Relaxed structures from a DFT study of the aqueous cleavage of the Si-H bond of SiH(SiH3)2-H (a cluster model of silicon) by HF2⁻; no further explicit waters

They can include metastable forms and fragments. Learned potentials proposed many of the starting structures.

The reactants' complex (2 F, 9 H and 3 Si atoms, charge -1, singlet), relaxed in B3LYP-D4 in a continuum of water:
14
pbc="F F F"
Si -1.437 0.704 1.233
Si 0.122 -0.972 0.723
Si 0.231 -1.398 -1.581
H 1.466 -0.595 1.238
F 0.625 1.48 -0.834
F 2.396 2.402 0.276
H -2.383 0.231 2.286
H -2.258 1.062 0.048
H -0.784 1.93 1.76
H -0.256 -2.229 1.438
H 1.554 -1.037 -2.152
H 0.027 -2.852 -1.851
H -0.832 -0.672 -2.321
H 1.531 1.947 -0.263

The products' complex (2 F, 9 H and 3 Si atoms, charge -1, singlet), relaxed in B3LYP-D4 in a continuum of water:
14
pbc="F F F"
Si -1.263 -1.556 0.42
Si 0.159 0.171 1.154
Si 1.614 1.206 -0.379
H -1.328 0.76 -2.06
F 1.441 -1.103 1.368
F -1.095 1.424 0.978
H -0.684 -2.253 -0.767
H -2.639 -1.129 0.033
H -1.424 -2.608 1.469
H 0.265 0.481 2.61
H 1.955 0.279 -1.497
H 2.915 1.563 0.264
H 1.096 2.457 -1.007
H -1.011 0.31 -2.586

An intermediate (2 F, 9 H and 3 Si atoms, charge -1, singlet), relaxed in B3LYP-D4 in a continuum of water:
14
pbc="F F F"
Si 1.347 0.031 -1.675
Si -0.189 -0.789 -0.109
Si -1.971 0.599 0.506
H 0.662 0.24 0.905
F -1.089 -1.843 -1.198
F 1.722 -0.023 2.853
H 2.742 -0.322 -1.277
H 1.28 1.521 -1.701
H 1.177 -0.433 -3.084
H 0.199 -1.924 0.775
H -1.622 2.018 0.204
H -3.284 0.329 -0.154
H -2.212 0.526 1.977
H 1.238 0.069 1.976
